Relaxed structures from a DFT study of O on Se's site in free-standing monolayer InSe

They can include metastable forms and reference structures, such as a clean host or a free molecule. Learned potentials proposed many of the starting structures, and made any amorphous part.

A slab (In72OSe71, charge +2), relaxed in r2SCAN+rVV10:
144
Lattice="24.0428 0 0 -12.0214 20.8217 0 0 0 21" pbc="T T F"
Se -0.006 2.243 7.666
Se 2.006 5.724 7.743
Se 4.02 2.277 7.812
Se 20.01 2.276 7.808
Se -2.013 5.722 7.759
Se -0.006 9.315 7.8
Se -9.987 19.603 7.791
Se 9.978 19.603 7.791
Se 8.015 2.306 7.909
Se 12.017 2.316 7.934
Se 16.018 2.307 7.91
Se 6.049 5.756 7.874
Se 10.019 5.776 7.945
Se 14.018 5.777 7.946
Se 17.988 5.757 7.878
Se 8.016 9.242 7.933
Se 16.017 9.241 7.935
Se -4.018 9.292 7.86
Se 4.006 9.292 7.857
Se -6.016 12.715 7.918
Se -2.009 12.748 7.889
Se 1.998 12.747 7.889
Se 6.006 12.716 7.918
Se 10.012 12.701 7.927
Se 14.021 12.701 7.928
Se -8.01 16.165 7.899
Se -4.005 16.192 7.903
Se -0.004 16.208 7.905
Se 3.995 16.192 7.901
Se 7.999 16.165 7.898
Se 12.016 16.159 7.891
Se -5.995 19.643 7.874
Se 5.985 19.643 7.874
Se -2.002 19.666 7.908
Se 1.993 19.666 7.908
Se 12.016 9.236 7.95
In 0.001 6.946 8.88
In 3.986 6.922 8.948
In 1.959 3.375 8.996
In 22.07 3.366 9.002
In -3.995 6.925 8.958
In 12.017 20.753 8.992
In 5.988 3.427 9.144
In 18.047 3.427 9.145
In -2.008 10.442 9.132
In 1.996 10.441 9.132
In 10.011 17.329 9.148
In 14.021 17.329 9.148
In -8.023 20.779 9.106
In 8.013 20.779 9.106
In 10.01 3.455 9.21
In 14.023 3.455 9.211
In 8.024 6.936 9.202
In 12.018 6.93 9.231
In 16.013 6.935 9.207
In 6.021 10.416 9.184
In 10.02 10.405 9.22
In 14.013 10.405 9.22
In 18.011 10.416 9.187
In -4.017 13.892 9.182
In -0.005 13.905 9.175
In 4.006 13.893 9.182
In 8.016 13.871 9.197
In 12.016 13.865 9.197
In 16.018 13.871 9.197
In -6.016 17.34 9.171
In 6.006 17.339 9.171
In -2.009 17.357 9.187
In 2.001 17.357 9.187
In -4.011 20.803 9.177
In -0.004 20.815 9.198
In 4.003 20.804 9.178
In 0.014 7.128 11.652
In 4.249 7.123 11.731
In 19.794 7.119 11.74
In 24.036 0.007 11.78
In -1.751 3.163 11.777
In 1.736 3.168 11.772
In 5.901 3.441 11.927
In 18.13 3.44 11.928
In -2.008 10.453 11.921
In 1.995 10.452 11.92
In 10.03 17.367 11.938
In 14.001 17.367 11.939
In -8.041 20.796 11.899
In 8.03 20.796 11.899
In 7.99 0 11.963
In 12.016 0.001 11.984
In 16.043 0 11.963
In 9.985 3.454 11.996
In 14.046 3.453 11.996
In 8.017 6.938 11.996
In 12.017 6.931 12.019
In 16.019 6.938 12.001
In 6.031 10.437 11.978
In 10.018 10.409 12.009
In 14.013 10.409 12.009
In 18 10.439 11.981
In -4.016 13.902 11.968
In -0.006 13.909 11.961
In 4.005 13.901 11.967
In 8.024 13.89 11.984
In 12.016 13.877 11.985
In 16.008 13.891 11.984
In -6.028 17.356 11.959
In -2.015 17.368 11.975
In 2.005 17.367 11.975
In 6.016 17.355 11.958
O -0.005 2.086 12.274
Se 3.814 2.326 13.157
Se 7.916 2.33 13.228
Se 16.115 2.33 13.228
Se 20.214 2.323 13.16
Se 5.891 5.776 13.212
Se 18.146 5.773 13.217
Se -3.97 9.225 13.22
Se -0.006 9.219 13.184
Se 3.958 9.221 13.218
Se -2.004 12.719 13.236
Se 1.994 12.718 13.233
Se -8.041 16.219 13.235
Se -4.023 16.206 13.248
Se -0.005 16.206 13.249
Se 4.012 16.205 13.248
Se 8.029 16.218 13.235
Se 12.015 16.208 13.232
Se -10.079 19.725 13.17
Se -6.056 19.685 13.224
Se 6.046 19.683 13.223
Se 10.067 19.725 13.17
Se 12.015 2.319 13.262
Se -1.221 5.344 13.319
Se 1.189 5.336 13.334
Se 9.987 5.769 13.284
Se 14.047 5.769 13.285
Se 7.988 9.243 13.275
Se 12.015 9.243 13.291
Se 16.042 9.244 13.277
Se -6.008 12.729 13.257
Se 5.997 12.727 13.256
Se 10.012 12.724 13.273
Se 14.02 12.724 13.274
Se -2.026 19.682 13.253
Se 2.016 19.682 13.253

A slab (In72OSe71, charge +2), relaxed in r2SCAN+rVV10:
144
Lattice="24.0428 0 0 -12.0214 20.8217 0 0 0 21" pbc="T T F"
Se -0.004 2.311 7.695
Se -2.005 5.796 7.84
Se -10.008 19.655 7.835
Se 4.011 2.298 7.875
Se 12.031 2.315 7.938
Se 16.026 2.326 7.938
Se 20.027 2.32 7.875
Se 1.994 5.796 7.871
Se 14.025 5.784 7.933
Se 18.028 5.787 7.922
Se 0.006 9.27 7.873
Se 4.007 9.267 7.95
Se 12.019 9.253 7.945
Se -1.99 12.729 7.938
Se 2.007 12.73 7.902
Se 6.016 12.729 7.937
Se 10.02 12.723 7.932
Se -3.998 16.205 7.934
Se 0.001 16.195 7.913
Se 3.998 16.184 7.932
Se 8.024 16.185 7.948
Se 12.025 16.188 7.918
Se -5.995 19.659 7.873
Se -1.995 19.664 7.904
Se 1.991 19.662 7.928
Se 5.994 19.657 7.941
Se 10.02 19.655 7.877
Se 8.025 2.306 7.959
Se 6.014 5.788 7.997
Se 10.036 5.786 7.975
Se -4 9.242 7.962
Se 16.017 9.244 7.973
Se 8.024 9.27 7.97
Se -6.014 12.725 8.011
Se 14.011 12.721 7.967
Se -8.022 16.207 7.952
In 20.05 0.009 9.135
In 0.021 0.053 9.064
In 1.946 3.44 9.06
In -1.949 3.457 9.065
In -0.02 6.953 9.136
In -8.015 20.793 9.135
In 16.008 0.008 9.188
In 5.988 3.434 9.181
In 10.037 3.459 9.218
In 14.025 3.479 9.22
In 18.049 3.472 9.186
In -3.985 6.899 9.186
In 3.962 6.944 9.182
In 12.049 6.95 9.232
In 16.029 6.915 9.221
In 8.037 6.956 9.217
In -1.974 10.407 9.188
In 1.98 10.429 9.188
In 6.008 10.428 9.219
In 10.037 10.429 9.232
In 14.009 10.406 9.232
In 18.034 10.382 9.218
In -3.976 13.901 9.202
In 0.024 13.892 9.198
In 4 13.87 9.204
In 8.022 13.87 9.219
In 12.002 13.894 9.22
In 16.001 13.902 9.218
In 1.994 17.348 9.197
In 6.005 17.333 9.187
In -10.039 17.389 9.185
In -6.003 17.374 9.187
In -1.985 17.364 9.198
In 10.035 17.364 9.184
In -4.004 20.786 9.187
In -0.01 20.819 9.204
In 20.057 0.013 11.926
In 0.018 0.238 11.855
In 1.79 3.35 11.854
In -1.791 3.363 11.856
In -0.019 6.941 11.921
In -8.025 20.8 11.92
In 12.01 -0.002 11.99
In 16.018 0.01 11.977
In 5.926 3.431 11.976
In 10.019 3.457 12.008
In 14.042 3.476 12.007
In 18.11 3.467 11.976
In -3.949 6.846 11.976
In 3.929 6.892 11.976
In 8.025 6.949 12.009
In 12.049 6.946 12.019
In 16.042 6.907 12.009
In -1.972 10.396 11.976
In 1.978 10.417 11.974
In 5.997 10.415 12.007
In 10.034 10.432 12.019
In 14.012 10.408 12.02
In 18.045 10.368 12.012
In -3.978 13.9 11.994
In 0.023 13.888 11.985
In 4 13.868 11.99
In 8.028 13.886 12.006
In 12.001 13.91 12.007
In 15.994 13.919 12.011
In 1.996 17.349 11.986
In 6.012 17.34 11.977
In -10.067 17.447 11.974
In -6.012 17.382 11.974
In -1.988 17.365 11.985
In 10.061 17.42 11.974
In -4.015 20.79 11.974
O 0 2.313 12.38
Se 3.852 2.3 13.163
Se 7.966 2.302 13.215
Se 16.084 2.321 13.24
Se 20.187 2.321 13.17
Se -1.922 5.652 13.201
Se 1.916 5.656 13.168
Se 5.978 5.766 13.189
Se -3.966 9.192 13.216
Se 3.974 9.217 13.225
Se -6.009 12.728 13.2
Se -1.988 12.713 13.242
Se -4.011 16.215 13.245
Se 4.009 16.193 13.247
Se 8.05 16.238 13.228
Se -8.048 16.262 13.225
Se 6.034 19.679 13.193
Se -10.092 19.799 13.204
Se 10.102 19.792 13.165
Se 12.03 2.308 13.273
Se 10.022 5.778 13.26
Se 14.039 5.776 13.303
Se 18.067 5.764 13.267
Se 0.007 9.218 13.257
Se 16.03 9.236 13.264
Se 8.011 9.262 13.264
Se 12.019 9.254 13.305
Se 2.004 12.713 13.277
Se 6.01 12.732 13.273
Se 10.02 12.74 13.303
Se 14.01 12.737 13.269
Se 0 16.195 13.27
Se 12.025 16.234 13.268
Se -6.04 19.685 13.256
Se -2.011 19.669 13.275
Se 2.005 19.667 13.252

A slab (In72OSe71), relaxed in r2SCAN+rVV10:
144
Lattice="24.0428 0 0 -12.0214 20.8217 0 0 0 21" pbc="T T F"
Se 0 2.312 7.711
Se 4.02 2.31 7.863
Se 8.014 2.318 7.935
Se 12.022 2.319 7.948
Se 16.03 2.318 7.936
Se 20.023 2.31 7.863
Se -2.007 5.797 7.864
Se 2.008 5.797 7.863
Se 6.015 5.786 7.925
Se 18.029 5.786 7.926
Se -4.011 9.251 7.936
Se 0 9.271 7.895
Se 4.011 9.251 7.936
Se -6.016 12.721 7.948
Se -2.006 12.728 7.929
Se 2.006 12.728 7.929
Se 6.016 12.721 7.948
Se -8.018 16.192 7.935
Se -4.005 16.19 7.929
Se 0 16.194 7.933
Se 4.005 16.191 7.929
Se 8.019 16.192 7.936
Se 12.021 16.189 7.925
Se -10.009 19.655 7.863
Se -5.995 19.656 7.893
Se -1.999 19.665 7.929
Se 2 19.665 7.929
Se 5.996 19.656 7.894
Se 10.009 19.655 7.863
Se 10.019 5.786 7.953
Se 14.024 5.785 7.953
Se 8.017 9.254 7.953
Se 12.022 9.254 7.961
Se 16.027 9.253 7.953
Se 10.019 12.722 7.953
Se 14.024 12.722 7.953
In -0.001 0.047 9.073
In -1.962 3.446 9.07
In 1.962 3.447 9.07
In 0 6.944 9.143
In -8.011 20.819 9.142
In 8.011 20.819 9.142
In 12.021 -0.001 9.211
In 5.991 3.466 9.188
In 10.013 3.469 9.223
In 14.03 3.469 9.223
In 18.053 3.466 9.19
In -3.993 6.925 9.191
In 3.994 6.925 9.189
In 8.009 6.937 9.221
In 12.022 6.939 9.233
In 16.035 6.937 9.222
In -6.007 10.407 9.223
In -1.998 10.41 9.195
In 1.999 10.41 9.194
In 6.008 10.407 9.223
In 10.017 10.411 9.233
In 14.027 10.411 9.233
In -8.016 13.885 9.223
In -4.006 13.881 9.21
In 0 13.88 9.205
In 4.007 13.881 9.21
In 8.016 13.885 9.223
In 12.022 13.888 9.221
In -10.024 17.371 9.187
In -6.009 17.356 9.193
In -2.004 17.352 9.205
In 2.005 17.352 9.205
In 6.009 17.356 9.194
In 10.025 17.371 9.188
In -4.011 20.818 9.193
In 4.011 20.818 9.194
In 4 0.005 11.926
In 20.042 0.005 11.927
In 0 0.239 11.862
In -1.798 3.351 11.859
In 1.796 3.352 11.859
In 0 6.931 11.928
In 8 0 11.978
In 12.021 0 11.995
In 16.043 -0.001 11.979
In 5.928 3.462 11.975
In 9.996 3.466 12.008
In 14.047 3.466 12.008
In 18.115 3.461 11.976
In -3.958 6.873 11.977
In 3.958 6.872 11.976
In 7.995 6.93 12.006
In 12.021 6.935 12.018
In 16.047 6.93 12.007
In -5.996 10.393 12.008
In -1.996 10.399 11.979
In 1.996 10.398 11.979
In 5.996 10.393 12.008
In 10.013 10.413 12.018
In 14.03 10.414 12.018
In -8.022 13.902 12.008
In -4.008 13.881 11.995
In 0 13.876 11.991
In 4.008 13.881 11.995
In 8.022 13.902 12.008
In 12.021 13.903 12.007
In -10.052 17.427 11.974
In -6.018 17.364 11.978
In -2.008 17.354 11.991
In 2.008 17.354 11.991
In 6.018 17.364 11.979
In 10.052 17.427 11.975
O -0.001 2.314 12.395
Se 3.858 2.313 13.185
Se 7.954 2.315 13.247
Se 16.088 2.315 13.248
Se 20.185 2.313 13.187
Se -1.929 5.655 13.187
Se 1.929 5.655 13.187
Se -3.979 9.201 13.248
Se 0 9.221 13.246
Se 3.979 9.201 13.247
Se -8.046 16.246 13.247
Se 8.046 16.246 13.247
Se -6.039 19.681 13.246
Se 6.039 19.681 13.247
Se -10.092 19.794 13.184
Se 10.091 19.794 13.186
Se 12.021 2.314 13.27
Se 5.978 5.764 13.264
Se 10.005 5.779 13.284
Se 14.037 5.779 13.284
Se 18.065 5.764 13.264
Se 8.005 9.245 13.284
Se 16.038 9.245 13.284
Se 12.021 9.254 13.289
Se -6.012 12.724 13.27
Se -2.004 12.712 13.262
Se 2.004 12.711 13.262
Se 6.012 12.723 13.269
Se 10.021 12.737 13.284
Se 14.022 12.737 13.284
Se -4.019 16.201 13.262
Se 0 16.195 13.263
Se 4.019 16.201 13.262
Se 12.022 16.233 13.264
Se -2.015 19.672 13.262
Se 2.014 19.671 13.262

A slab (In72OSe71, charge +1, net moment 1 μB), relaxed in r2SCAN+rVV10:
144
Lattice="24.0428 0 0 -12.0214 20.8217 0 0 0 21" pbc="T T F"
Se -0.001 2.307 7.704
Se 4.012 2.305 7.893
Se 12.024 2.314 7.935
Se 20.03 2.309 7.898
Se -2.004 5.802 7.859
Se 2.001 5.801 7.865
Se 14.021 5.789 7.947
Se -4.008 9.257 7.941
Se 0 9.277 7.885
Se 4.008 9.261 7.943
Se -2.003 12.73 7.925
Se 2.005 12.731 7.922
Se 6.015 12.726 7.945
Se 10.021 12.724 7.948
Se -8.022 16.192 7.936
Se -4.001 16.189 7.925
Se 0.001 16.192 7.925
Se 4.001 16.187 7.925
Se 8.022 16.189 7.938
Se 12.024 16.186 7.921
Se -10.016 19.648 7.855
Se -5.996 19.649 7.905
Se 5.995 19.65 7.92
Se 10.018 19.65 7.869
Se -1.993 19.658 7.923
Se 1.993 19.658 7.923
Se 8.023 2.314 7.962
Se 16.021 2.317 7.955
Se 6.015 5.793 7.965
Se 10.026 5.789 7.954
Se 18.028 5.794 7.95
Se 8.02 9.263 7.956
Se 12.022 9.258 7.956
Se 16.024 9.259 7.956
Se -6.015 12.725 7.953
Se 14.022 12.724 7.953
In 0.007 0.046 9.077
In -1.942 3.459 9.069
In 1.944 3.454 9.068
In -0.004 6.961 9.142
In -8.022 20.796 9.141
In 8.023 20.804 9.143
In 5.993 3.46 9.186
In 10.035 3.475 9.221
In 14.013 3.478 9.221
In 18.046 3.47 9.187
In -3.981 6.935 9.191
In 3.976 6.94 9.189
In 16.02 6.948 9.222
In 8.028 6.953 9.221
In 12.027 6.951 9.233
In -6.008 10.412 9.222
In -1.991 10.418 9.193
In 1.989 10.421 9.193
In 6.01 10.418 9.221
In 10.025 10.42 9.233
In 14.022 10.417 9.233
In -8.02 13.886 9.222
In -4 13.882 9.209
In 0.002 13.881 9.204
In 4.003 13.879 9.209
In 8.019 13.88 9.222
In 12.02 13.887 9.222
In -6.006 17.34 9.193
In -2 17.345 9.204
In 2 17.345 9.204
In 6.006 17.334 9.194
In -10.028 17.367 9.189
In 10.031 17.36 9.189
In -4 20.798 9.191
In 0 20.819 9.208
In 3.994 20.807 9.192
In 0.006 0.235 11.866
In -1.785 3.364 11.859
In 1.787 3.36 11.859
In -0.004 6.947 11.926
In -8.03 20.802 11.927
In 8.031 20.809 11.932
In 12.02 -0.001 11.993
In 5.932 3.457 11.979
In 10.018 3.472 12.007
In 14.03 3.475 12.007
In 18.107 3.466 11.978
In -3.946 6.883 11.98
In 3.942 6.889 11.979
In 8.017 6.946 12.009
In 12.027 6.947 12.019
In 16.032 6.941 12.009
In -5.997 10.398 12.009
In -1.988 10.406 11.979
In 1.986 10.41 11.979
In 5.999 10.405 12.008
In 10.021 10.422 12.019
In 14.025 10.419 12.02
In -8.026 13.903 12.009
In -4.002 13.881 11.995
In 0.001 13.878 11.99
In 4.004 13.877 11.994
In 8.025 13.897 12.008
In 12.02 13.902 12.008
In -6.014 17.348 11.978
In -2.003 17.346 11.99
In 2.003 17.346 11.99
In 6.013 17.34 11.979
In -10.056 17.423 11.977
In 10.058 17.416 11.977
In -4.01 20.801 11.977
In 4.003 20.81 11.979
O 0 2.314 12.395
Se 3.855 2.307 13.156
Se 7.966 2.31 13.218
Se 16.078 2.314 13.226
Se 20.186 2.313 13.154
Se -1.924 5.659 13.19
Se 1.922 5.659 13.184
Se 5.98 5.772 13.227
Se 18.064 5.772 13.243
Se -3.976 9.209 13.242
Se 3.976 9.213 13.24
Se -8.047 16.246 13.247
Se 8.048 16.242 13.246
Se -6.037 19.674 13.234
Se 6.033 19.673 13.222
Se -10.096 19.787 13.198
Se 10.099 19.786 13.185
Se 12.023 2.309 13.279
Se 10.013 5.781 13.283
Se 14.034 5.781 13.29
Se 0 9.225 13.255
Se 8.007 9.255 13.282
Se 12.022 9.258 13.296
Se 16.037 9.252 13.282
Se -6.011 12.728 13.263
Se -2.001 12.714 13.264
Se 2.002 12.714 13.267
Se 6.011 12.728 13.272
Se 10.021 12.74 13.29
Se 14.022 12.739 13.285
Se -4.014 16.199 13.263
Se 0 16.192 13.267
Se 4.012 16.196 13.264
Se 12.023 16.23 13.271
Se -2.008 19.665 13.264
Se 2.006 19.664 13.265

A slab (In72OSe71), relaxed in HSE06:
144
Lattice="24.2335 0 0 -12.1167 20.9868 0 0 0 21" pbc="T T F"
Se 0 2.331 7.715
Se 4.053 2.328 7.878
Se 20.181 2.328 7.878
Se -2.023 5.844 7.878
Se 2.023 5.844 7.878
Se 6.063 5.832 7.947
Se 18.171 5.832 7.946
Se 0 9.346 7.916
Se 12.117 16.317 7.946
Se -10.088 19.811 7.877
Se -6.043 19.812 7.915
Se 6.042 19.811 7.915
Se 10.087 19.81 7.876
Se 8.078 2.336 7.957
Se 12.117 2.337 7.971
Se 16.155 2.336 7.956
Se 10.099 5.832 7.977
Se 14.135 5.832 7.977
Se -4.043 9.325 7.957
Se 4.043 9.326 7.957
Se 8.08 9.327 7.977
Se 12.117 9.327 7.986
Se 16.153 9.327 7.977
Se -6.063 12.822 7.971
Se -2.022 12.829 7.952
Se 2.022 12.829 7.952
Se 6.063 12.822 7.971
Se 10.099 12.823 7.977
Se 14.135 12.823 7.977
Se -8.081 16.32 7.957
Se -4.036 16.319 7.952
Se 0 16.323 7.956
Se 4.036 16.319 7.952
Se 8.081 16.32 7.956
Se -2.015 19.821 7.951
Se 2.015 19.821 7.951
In -0.001 0.048 9.059
In 20.192 -0.002 9.137
In -1.976 3.473 9.057
In 1.977 3.473 9.057
In 0 6.999 9.139
In -8.076 20.985 9.138
In 12.117 -0.001 9.212
In 6.037 3.493 9.186
In 10.092 3.496 9.224
In 14.141 3.496 9.224
In 18.196 3.493 9.185
In -4.024 6.98 9.186
In 4.025 6.98 9.186
In 8.072 6.992 9.223
In 12.117 6.994 9.235
In 16.162 6.992 9.222
In -6.055 10.49 9.224
In -2.015 10.493 9.195
In 2.015 10.493 9.195
In 6.055 10.49 9.224
In 10.096 10.494 9.236
In 14.138 10.494 9.235
In -8.079 13.996 9.224
In -4.038 13.992 9.212
In 0 13.99 9.207
In 4.038 13.992 9.213
In 8.079 13.996 9.224
In 12.117 13.998 9.222
In -10.104 17.51 9.185
In -6.057 17.494 9.194
In -2.02 17.49 9.207
In 2.02 17.489 9.207
In 6.057 17.494 9.194
In 10.103 17.509 9.185
In -4.042 20.983 9.194
In 4.042 20.983 9.194
In 4.028 0.007 11.937
In 20.206 0.007 11.936
In 0 0.248 11.861
In -1.807 3.376 11.86
In 1.807 3.376 11.86
In 0 6.982 11.938
In 8.062 0 11.993
In 12.117 0 12.011
In 16.171 0 11.993
In 5.975 3.488 11.987
In 10.075 3.493 12.024
In 14.159 3.493 12.024
In 18.258 3.488 11.986
In -3.989 6.928 11.987
In 3.989 6.928 11.987
In 8.058 6.984 12.022
In 12.117 6.99 12.035
In 16.175 6.984 12.022
In -6.044 10.476 12.024
In -2.012 10.48 11.994
In 2.012 10.48 11.994
In 6.044 10.476 12.024
In 10.093 10.496 12.035
In 14.141 10.496 12.035
In -8.085 14.012 12.024
In -4.039 13.991 12.011
In 0 13.986 12.007
In 4.04 13.991 12.011
In 8.086 14.012 12.024
In 12.117 14.014 12.022
In -6.066 17.503 11.993
In -2.024 17.492 12.007
In 2.024 17.492 12.007
In 6.067 17.503 11.993
In -10.131 17.567 11.986
In 10.131 17.567 11.986
O 0 2.333 12.361
Se 3.885 2.333 13.172
Se 8.017 2.334 13.24
Se 16.217 2.334 13.24
Se 20.348 2.333 13.171
Se -1.944 5.697 13.173
Se 1.944 5.697 13.173
Se -4.01 9.274 13.24
Se 0 9.291 13.237
Se 4.011 9.274 13.241
Se -8.11 16.375 13.24
Se 8.111 16.375 13.24
Se -6.09 19.839 13.237
Se 6.09 19.84 13.236
Se -10.175 19.953 13.171
Se 10.175 19.954 13.171
Se 12.117 2.333 13.264
Se 6.022 5.809 13.255
Se 10.084 5.825 13.278
Se 14.15 5.825 13.278
Se 18.211 5.808 13.254
Se 8.068 9.318 13.278
Se 12.117 9.327 13.285
Se 16.166 9.318 13.278
Se -6.059 12.825 13.264
Se -2.019 12.811 13.256
Se 2.02 12.811 13.256
Se 6.06 12.825 13.264
Se 10.1 12.839 13.278
Se 14.134 12.839 13.278
Se -4.051 16.33 13.256
Se 0 16.323 13.256
Se 4.051 16.33 13.256
Se 12.117 16.365 13.254
Se -2.032 19.828 13.256
Se 2.032 19.828 13.256

A slab (In72OSe71, charge -1, net moment 1 μB), relaxed in r2SCAN+rVV10:
144
Lattice="24.0428 0 0 -12.0214 20.8217 0 0 0 21" pbc="T T F"
Se 0 2.315 7.719
Se 4.023 2.31 7.844
Se 2.007 5.801 7.847
Se -10.006 19.656 7.845
Se 8.017 2.321 7.919
Se 12.025 2.321 7.937
Se 16.032 2.32 7.929
Se 20.023 2.31 7.854
Se -2.006 5.799 7.852
Se 6.016 5.788 7.913
Se 10.021 5.787 7.941
Se 14.026 5.787 7.944
Se 18.029 5.786 7.92
Se -4.01 9.251 7.926
Se 0.002 9.272 7.885
Se 4.014 9.252 7.923
Se 8.019 9.255 7.941
Se 16.028 9.254 7.944
Se -6.014 12.721 7.936
Se -2.004 12.728 7.914
Se 2.009 12.729 7.915
Se 6.018 12.723 7.937
Se 10.02 12.723 7.942
Se 14.025 12.722 7.941
Se -8.018 16.192 7.92
Se -4.002 16.19 7.911
Se 0.003 16.195 7.918
Se 4.008 16.192 7.917
Se 8.02 16.193 7.926
Se 12.022 16.191 7.914
Se -5.993 19.657 7.878
Se -1.996 19.666 7.912
Se 2.002 19.666 7.916
Se 5.997 19.657 7.889
Se 10.006 19.656 7.852
Se 12.023 9.255 7.951
In 0.002 0.043 9.076
In 4.009 0 9.123
In 20.036 0.001 9.135
In -1.965 3.45 9.081
In 1.97 3.451 9.073
In 0.001 6.941 9.13
In 8.013 -0.002 9.176
In 12.023 0 9.197
In 5.989 3.465 9.174
In 10.014 3.47 9.211
In 14.033 3.47 9.216
In 18.059 3.465 9.186
In -3.988 6.923 9.183
In 3.991 6.923 9.177
In 8.008 6.937 9.208
In 12.023 6.939 9.223
In 16.037 6.937 9.214
In -6.005 10.407 9.214
In -1.998 10.41 9.183
In 2.001 10.41 9.181
In 6.009 10.407 9.212
In 10.018 10.413 9.222
In 14.028 10.412 9.223
In -8.015 13.887 9.21
In -4.005 13.882 9.195
In 0.002 13.88 9.191
In 4.008 13.882 9.198
In 8.018 13.887 9.214
In 12.023 13.89 9.209
In -10.023 17.376 9.175
In -6.008 17.357 9.176
In -2.003 17.353 9.188
In 2.007 17.353 9.192
In 6.012 17.357 9.186
In 10.026 17.376 9.181
In 4.012 20.819 9.186
In 3.998 0.006 11.91
In 20.048 0.008 11.922
In 0.003 0.248 11.871
In -1.786 3.348 11.877
In 1.793 3.348 11.868
In 0.001 6.928 11.918
In 8.002 0.002 11.963
In 12.023 0.001 11.983
In 16.043 0.002 11.973
In 5.933 3.456 11.963
In 9.998 3.464 11.998
In 14.048 3.465 12.003
In 18.115 3.457 11.975
In -3.954 6.879 11.972
In 3.956 6.878 11.966
In 7.997 6.93 11.994
In 12.023 6.936 12.01
In 16.049 6.931 12.001
In -5.993 10.397 12.002
In -1.996 10.4 11.969
In 2 10.4 11.968
In 5.996 10.396 12
In 10.015 10.414 12.009
In 14.031 10.414 12.009
In -8.018 13.903 11.998
In -4.006 13.882 11.982
In 0.002 13.877 11.978
In 4.009 13.882 11.984
In 8.021 13.903 12.001
In 12.023 13.904 11.996
In -10.044 17.428 11.964
In -6.017 17.363 11.962
In -2.006 17.354 11.975
In 2.009 17.355 11.98
In 6.021 17.364 11.972
In 10.049 17.428 11.97
O 0.004 2.315 12.422
Se 3.871 2.311 13.177
Se 7.962 2.313 13.238
Se 16.083 2.314 13.246
Se 20.179 2.313 13.188
Se -1.93 5.666 13.185
Se 1.934 5.663 13.181
Se 5.979 5.764 13.247
Se -3.978 9.209 13.244
Se 0.002 9.223 13.232
Se 3.982 9.207 13.24
Se -2.002 12.715 13.25
Se -8.039 16.243 13.237
Se -4.016 16.202 13.247
Se 0 16.196 13.249
Se 8.044 16.242 13.244
Se 12.025 16.233 13.249
Se -6.036 19.681 13.227
Se -2.014 19.671 13.247
Se 6.04 19.681 13.238
Se -10.082 19.787 13.178
Se 10.09 19.788 13.183
Se 12.022 2.313 13.262
Se 10.007 5.78 13.272
Se 14.037 5.78 13.276
Se 18.066 5.767 13.255
Se 8.006 9.246 13.273
Se 16.04 9.248 13.276
Se 12.023 9.255 13.281
Se -6.008 12.727 13.261
Se 2.004 12.714 13.251
Se 6.011 12.725 13.262
Se 10.022 12.737 13.273
Se 14.025 12.738 13.272
Se 4.018 16.201 13.252
Se 2.013 19.671 13.252
